Computed properties of PbSiTeO6 (P312)

This crystal was built from PbGeTeO6 (P312; itself a constructed crystal) by replacing Ge by Si.

Our DFT code relaxed the cell in r2SCAN, with our DFT code's soft PAW datasets, plane waves to 500 eV, Gaussian smearing of 0.02 eV. That geometry also served for the hybrid HSE06 (VASP). A copy was also relaxed with PBEsol (our DFT code) and the machine-learned potential SevenNet-0.

Computing times, on virtual CPUs of a shared AMD EPYC server
Method | k-points | One run
r2SCAN (our DFT code) | 6×6×5 | 36 s on 1 CPU
PBEsol (our DFT code) | 6×6×5 | 20 s on 1 CPU
MGGAC (VASP) | 6×6×5 | not given
mBJ (VASP) | 6×6×5 | not given
DD-PBE0 (VASP) | 3×3×3 | not given
HSE06 (VASP) | 3×3×3 | not given
HSE06+BSE (VASP) | 9×9×8 | not given
SevenNet-0 | n/a | under 1 s on 1 CPU
One run is the wall time to compute the 9-atom cell from scratch, at fixed geometry with those k-points, plus any analysis of its bands, orbitals and charges, which differs between methods. One run of DD-PBE0 (VASP) leaves out the run for its permittivity. The time of a method with +BSE in its name includes its semilocal bands and screening, but not the run whose gap it borrows.

Spin-orbit coupling is left out of the properties listed below, though the crystal holds Pb and Te.

Band gap (eV): r2SCAN gives 3.00, HSE06 gives 3.77, PBEsol gives 2.21
Formation energy (eV/atom): r2SCAN gives −1.769, PBEsol gives −1.699, SevenNet-0 gives −1.661
Volume per atom (Å³): r2SCAN gives 13.08, PBEsol gives 13.07, SevenNet-0 gives 13.52
Mean static permittivity: r2SCAN gives 16.8, PBEsol gives 17.1
Bulk modulus (GPa): PBEsol gives 121, SevenNet-0 gives 105
Harmonic-mean electron mass (m_e): r2SCAN gives 0.486, PBEsol gives 0.455

In r2SCAN the gap is indirect; the valence edge is mainly O p and Pb s; the conduction edge is mainly O p and Te s. Excitons were added by the Bethe-Salpeter equation (HSE06+BSE, in VASP), on r2SCAN bands moved rigidly to the gap of HSE06. In tests, such excitons' binding energies lay 10 to 90% above those of published calculations. The ions are held still. In a polar crystal their screening weakens the real binding, at times severalfold if it is well under 1 eV. The equation's k-mesh and limited bands can put its refractive index 5% off, or 10% near the absorption edge. HSE06's gap is often 1 to 3 eV too narrow in a wide-gap crystal, and about 1 eV in a thin film, which puts the excitons too low by as much, and an index up to 15% too high. In HSE06+BSE, the lowest direct exciton's binding energy is 0.38 eV, the lowest bright exciton's energy is 3.59 eV and the mean refractive index at 589 nm is 2.08. The binding energy counts from the smallest direct gap, and that exciton is bright.

At 0 K, r2SCAN finds no imaginary vibration at the zone centre.

{"space_group": "P312 (No. 149)", "abc_angstrom": [4.971, 4.971, 5.502], "angles": [90, 90, 120], "sites": [["O", "6l", 0.0189, 0.626, 0.3111], ["Si", "1d", 0.3333, 0.6667, 0.5], ["Te", "1f", 0.6667, 0.3333, 0.5], ["Pb", "1a", 0, 0, 0]]}

Si has 6 O at 1.80 Å; Te has 6 O at 1.93 Å; Pb has 6 O at 2.56 Å.